Relaxed structures from a DFT study of one He atom on free-standing pristine monolayer 1H-WSe2

They can include metastable forms, forms that only their symmetry keeps from distorting, and reference structures, such as a clean host or a free molecule. Many lattices were held, and may come from another functional. Learned potentials proposed many of the starting structures, and made any amorphous part.

A sheet (54 Se and 27 W atoms), relaxed in r2SCAN+rVV10:
81
Lattice="14.869 8.5846 0 -14.869 8.5846 0 0 0 17" pbc="T T F"
Se -1.652 0.954 6.838
Se 1.652 0.954 6.838
Se -6.608 3.815 6.838
Se -3.304 3.815 6.838
Se 0 3.815 6.838
Se 3.304 3.815 6.838
Se 6.608 3.815 6.838
Se -11.565 6.677 6.838
Se -8.261 6.677 6.838
Se -4.956 6.677 6.838
Se -1.652 6.677 6.838
Se 1.652 6.677 6.838
Se 4.956 6.677 6.838
Se 8.261 6.677 6.838
Se 11.565 6.677 6.838
Se -9.913 9.538 6.838
Se -6.609 9.538 6.838
Se -3.304 9.538 6.838
Se 0 9.538 6.838
Se 3.304 9.538 6.838
Se 6.608 9.539 6.838
Se 9.913 9.538 6.838
Se -4.956 12.4 6.838
Se -1.652 12.4 6.838
Se 1.652 12.4 6.838
Se 4.956 12.4 6.838
Se 0 15.262 6.838
W -3.304 1.908 8.5
W 0 1.908 8.5
W 3.304 1.908 8.5
W -8.261 4.769 8.5
W -4.956 4.769 8.5
W -1.652 4.769 8.5
W 1.652 4.769 8.5
W 4.956 4.769 8.5
W 8.261 4.769 8.5
W -13.217 7.631 8.5
W -9.913 7.631 8.5
W -6.608 7.631 8.5
W -3.304 7.631 8.5
W 0 7.631 8.5
W 3.304 7.631 8.5
W 6.608 7.631 8.5
W 9.913 7.631 8.5
W 13.217 7.631 8.5
W -8.261 10.492 8.5
W -4.956 10.492 8.5
W -1.652 10.492 8.5
W 1.652 10.492 8.5
W 4.956 10.492 8.5
W 8.261 10.492 8.5
W -3.304 13.354 8.5
W 0 13.354 8.5
W 3.304 13.354 8.5
Se -1.652 0.954 10.162
Se 1.652 0.954 10.162
Se -6.608 3.815 10.162
Se -3.304 3.815 10.162
Se 0 3.815 10.162
Se 3.304 3.815 10.162
Se 6.608 3.815 10.162
Se -11.565 6.677 10.162
Se -8.261 6.677 10.162
Se -4.956 6.677 10.162
Se -1.652 6.677 10.162
Se 1.652 6.677 10.162
Se 4.956 6.677 10.162
Se 8.261 6.677 10.162
Se 11.565 6.677 10.162
Se -9.913 9.539 10.162
Se -6.608 9.538 10.162
Se -3.304 9.538 10.162
Se 0 9.539 10.162
Se 3.304 9.538 10.162
Se 6.608 9.539 10.162
Se 9.913 9.538 10.162
Se -4.956 12.4 10.162
Se -1.652 12.4 10.162
Se 1.652 12.4 10.162
Se 4.956 12.4 10.162
Se 0 15.262 10.162

A sheet (1 He, 54 Se and 27 W atoms), relaxed in r2SCAN+rVV10:
82
Lattice="14.869 8.5846 0 -14.869 8.5846 0 0 0 17" pbc="T T F"
Se -1.653 0.954 4.551
Se 1.651 0.954 4.551
Se -6.609 3.815 4.552
Se -3.305 3.815 4.552
Se -0.001 3.815 4.552
Se 3.303 3.815 4.552
Se 6.608 3.815 4.552
Se -11.566 6.677 4.552
Se -8.262 6.677 4.552
Se -4.957 6.677 4.552
Se -1.653 6.677 4.552
Se 1.651 6.677 4.552
Se 4.956 6.677 4.552
Se 8.26 6.677 4.552
Se 11.564 6.677 4.552
Se -9.913 9.538 4.552
Se -6.609 9.538 4.552
Se -3.305 9.538 4.552
Se -0.001 9.538 4.552
Se 3.303 9.538 4.552
Se 6.607 9.538 4.552
Se 9.912 9.538 4.552
Se -4.957 12.4 4.552
Se -1.653 12.399 4.552
Se 1.651 12.399 4.552
Se 4.955 12.4 4.552
Se -0.001 15.261 4.552
W -3.305 1.907 6.214
W -0.001 1.907 6.214
W 3.303 1.907 6.214
W -8.262 4.769 6.214
W -4.957 4.769 6.214
W -1.653 4.769 6.214
W 1.651 4.769 6.214
W 4.956 4.769 6.215
W 8.26 4.769 6.215
W -13.218 7.63 6.214
W -9.914 7.631 6.214
W -6.609 7.631 6.215
W -3.305 7.631 6.214
W -0.001 7.63 6.214
W 3.303 7.631 6.215
W 6.608 7.631 6.215
W 9.912 7.631 6.214
W 13.216 7.631 6.214
W -8.261 10.492 6.215
W -4.957 10.492 6.215
W -1.653 10.492 6.214
W 1.651 10.492 6.214
W 4.955 10.492 6.215
W 8.26 10.492 6.214
W -3.305 13.353 6.214
W -0.001 13.353 6.214
W 3.303 13.353 6.214
Se -1.653 0.954 7.877
Se 1.651 0.953 7.877
Se -6.609 3.815 7.877
Se -3.305 3.815 7.876
Se -0.001 3.815 7.877
Se 3.303 3.815 7.877
Se 6.608 3.815 7.877
Se -11.566 6.677 7.877
Se -8.262 6.677 7.877
Se -4.957 6.677 7.877
Se -1.653 6.676 7.877
Se 1.651 6.677 7.877
Se 4.955 6.677 7.877
Se 8.26 6.677 7.877
Se 11.564 6.677 7.877
Se -9.914 9.538 7.877
Se -6.609 9.538 7.877
Se -3.305 9.538 7.877
Se -0.001 9.538 7.877
Se 3.303 9.538 7.877
Se 6.608 9.538 7.877
Se 9.912 9.538 7.877
Se -4.957 12.4 7.877
Se -1.653 12.4 7.877
Se 1.651 12.4 7.877
Se 4.955 12.4 7.877
Se -0.001 15.261 7.876
He -0.01 1.881 12.449

A sheet (1 He, 54 Se and 27 W atoms), relaxed in r2SCAN+rVV10:
82
Lattice="14.869 8.5846 0 -14.869 8.5846 0 0 0 17" pbc="T T F"
Se -1.652 0.955 5.115
Se 1.652 0.955 5.115
Se -6.608 3.816 5.114
Se -3.304 3.816 5.114
Se 0.001 3.816 5.114
Se 3.305 3.816 5.115
Se 6.609 3.816 5.115
Se -11.564 6.678 5.114
Se -8.261 6.678 5.114
Se -4.956 6.678 5.114
Se -1.652 6.678 5.114
Se 1.653 6.677 5.114
Se 4.957 6.677 5.115
Se 8.261 6.678 5.115
Se 11.565 6.678 5.114
Se -9.913 9.539 5.115
Se -6.609 9.539 5.114
Se -3.304 9.539 5.113
Se 0 9.539 5.114
Se 3.305 9.539 5.114
Se 6.609 9.539 5.114
Se 9.913 9.539 5.114
Se -4.956 12.401 5.114
Se -1.652 12.401 5.114
Se 1.652 12.401 5.114
Se 4.957 12.401 5.114
Se 0 15.263 5.114
W -3.304 1.909 6.777
W 0 1.909 6.777
W 3.304 1.908 6.777
W -8.26 4.77 6.777
W -4.956 4.77 6.776
W -1.652 4.77 6.777
W 1.652 4.77 6.777
W 4.957 4.77 6.777
W 8.261 4.77 6.777
W -13.216 7.632 6.777
W -9.913 7.632 6.777
W -6.608 7.631 6.776
W -3.304 7.632 6.776
W 0 7.632 6.776
W 3.304 7.632 6.777
W 6.609 7.631 6.777
W 9.913 7.632 6.777
W 13.217 7.631 6.777
W -8.26 10.493 6.777
W -4.956 10.493 6.776
W -1.652 10.493 6.776
W 1.652 10.493 6.776
W 4.957 10.493 6.776
W 8.261 10.493 6.777
W -3.304 13.355 6.776
W 0 13.354 6.776
W 3.304 13.354 6.776
Se -1.652 0.955 8.439
Se 1.652 0.955 8.44
Se -6.608 3.816 8.439
Se -3.304 3.816 8.439
Se 0 3.816 8.44
Se 3.304 3.816 8.44
Se 6.609 3.816 8.44
Se -11.565 6.677 8.439
Se -8.26 6.678 8.439
Se -4.956 6.678 8.439
Se -1.652 6.678 8.439
Se 1.652 6.678 8.439
Se 4.956 6.678 8.44
Se 8.261 6.678 8.439
Se 11.565 6.678 8.439
Se -9.912 9.539 8.44
Se -6.608 9.539 8.439
Se -3.304 9.539 8.438
Se 0 9.539 8.439
Se 3.304 9.539 8.439
Se 6.609 9.539 8.439
Se 9.913 9.539 8.439
Se -4.956 12.4 8.439
Se -1.652 12.4 8.439
Se 1.652 12.4 8.439
Se 4.957 12.401 8.439
Se 0 15.262 8.439
He 0.001 17.163 11.887

A sheet (1 He, 54 Se and 27 W atoms), relaxed in r2SCAN+rVV10:
82
Lattice="14.869 8.5846 0 -14.869 8.5846 0 0 0 17" pbc="T T F"
Se -6.596 3.811 6.837
Se -3.304 3.843 6.831
Se 3.292 3.818 6.841
Se 6.596 3.808 6.839
Se -0.003 3.925 6.761
Se 11.499 6.639 6.78
Se -8.233 6.67 6.837
Se -4.949 6.686 6.832
Se -1.656 6.707 6.84
Se 1.66 6.704 6.837
Se 4.952 6.674 6.834
Se 8.245 6.672 6.841
Se -9.917 9.526 6.841
Se -6.614 9.536 6.834
Se -3.31 9.547 6.831
Se 3.316 9.541 6.832
Se 6.613 9.53 6.83
Se 9.907 9.539 6.839
Se 0.003 9.552 6.837
Se -4.968 12.389 6.841
Se -1.655 12.395 6.839
Se 1.676 12.387 6.832
Se 4.981 12.382 6.84
Se 3.398 15.205 6.76
Se 1.629 0.94 6.889
Se -1.681 0.984 6.861
Se 0.012 15.221 6.861
W 3.308 1.91 8.5
W -3.344 1.953 8.5
W 0.008 2.159 8.5
W -8.24 4.763 8.5
W -4.948 4.783 8.499
W -1.639 4.795 8.5
W 1.628 4.799 8.5
W 4.947 4.772 8.499
W 8.248 4.762 8.5
W -12.995 7.511 8.5
W 13.048 7.533 8.5
W -9.9 7.595 8.5
W -6.593 7.633 8.499
W 3.314 7.643 8.499
W 6.598 7.631 8.499
W 9.914 7.614 8.5
W -3.31 7.651 8.5
W 0.005 7.652 8.5
He 14.583 8.419 8.5
W -8.264 10.482 8.499
W -4.962 10.484 8.5
W -1.662 10.494 8.5
W 1.669 10.493 8.5
W 4.971 10.478 8.5
W 8.257 10.483 8.5
W 0.02 13.297 8.5
W -3.318 13.363 8.5
W 3.333 13.352 8.5
Se 1.629 0.94 10.111
Se -1.681 0.984 10.14
Se 0.012 15.221 10.14
Se -6.596 3.811 10.162
Se -3.304 3.843 10.168
Se 3.292 3.818 10.158
Se 6.596 3.808 10.16
Se -0.002 3.925 10.239
Se 11.499 6.639 10.22
Se -8.233 6.67 10.162
Se -4.949 6.686 10.167
Se -1.656 6.707 10.159
Se 1.66 6.705 10.162
Se 4.952 6.674 10.165
Se 8.245 6.672 10.158
Se -9.917 9.527 10.158
Se -6.614 9.536 10.165
Se -3.31 9.547 10.169
Se 3.316 9.541 10.167
Se 6.613 9.53 10.168
Se 9.907 9.539 10.161
Se 0.003 9.552 10.162
Se -4.969 12.389 10.158
Se -1.655 12.395 10.161
Se 1.676 12.387 10.168
Se 4.981 12.382 10.159
Se 3.398 15.205 10.24

A sheet (1 He, 54 Se and 27 W atoms), relaxed in r2SCAN+rVV10:
82
Lattice="14.869 8.5846 0 -14.869 8.5846 0 0 0 17" pbc="T T F"
He 14.824 8.578 5.093
Se -1.652 0.955 8.582
Se 1.652 0.955 8.582
Se -6.608 3.816 8.582
Se -3.304 3.816 8.582
Se 0 3.817 8.582
Se 3.304 3.816 8.582
Se 6.609 3.816 8.582
Se -11.565 6.678 8.582
Se -8.26 6.678 8.582
Se -4.956 6.678 8.582
Se -1.652 6.678 8.582
Se 1.652 6.678 8.582
Se 4.956 6.678 8.582
Se 8.261 6.678 8.582
Se 11.565 6.678 8.582
Se -9.913 9.539 8.582
Se -6.608 9.539 8.582
Se -3.304 9.539 8.582
Se 0 9.54 8.582
Se 3.304 9.54 8.582
Se 6.609 9.539 8.582
Se 9.913 9.539 8.582
Se -4.956 12.401 8.582
Se -1.652 12.401 8.582
Se 1.652 12.401 8.582
Se 4.957 12.401 8.582
Se 0 15.263 8.582
W -3.304 1.909 10.245
W 0 1.909 10.245
W 3.304 1.909 10.245
W -8.26 4.771 10.245
W -4.956 4.771 10.245
W -1.652 4.771 10.245
W 1.652 4.771 10.245
W 4.956 4.77 10.245
W 8.261 4.77 10.245
W -13.217 7.632 10.245
W -9.912 7.632 10.245
W -6.608 7.632 10.245
W -3.304 7.632 10.245
W 0 7.632 10.245
W 3.304 7.632 10.245
W 6.609 7.632 10.245
W 9.913 7.632 10.245
W 13.217 7.632 10.245
W -8.261 10.493 10.245
W -4.956 10.494 10.245
W -1.652 10.494 10.245
W 1.652 10.494 10.245
W 4.956 10.494 10.245
W 8.261 10.493 10.245
W -3.304 13.355 10.245
W 0 13.355 10.245
W 3.305 13.355 10.245
Se -1.652 0.956 11.907
Se 1.652 0.956 11.907
Se -6.608 3.817 11.907
Se -3.304 3.817 11.907
Se 0 3.817 11.907
Se 3.304 3.817 11.907
Se 6.609 3.817 11.907
Se -11.565 6.679 11.907
Se -8.26 6.679 11.907
Se -4.956 6.679 11.907
Se -1.652 6.678 11.907
Se 1.652 6.678 11.907
Se 4.957 6.678 11.907
Se 8.261 6.678 11.907
Se 11.565 6.679 11.907
Se -9.913 9.54 11.907
Se -6.608 9.54 11.907
Se -3.304 9.54 11.907
Se 0 9.54 11.907
Se 3.304 9.54 11.907
Se 6.609 9.54 11.907
Se 9.913 9.54 11.907
Se -4.956 12.402 11.907
Se -1.652 12.402 11.907
Se 1.653 12.402 11.907
Se 4.957 12.402 11.907
Se 0 15.264 11.907
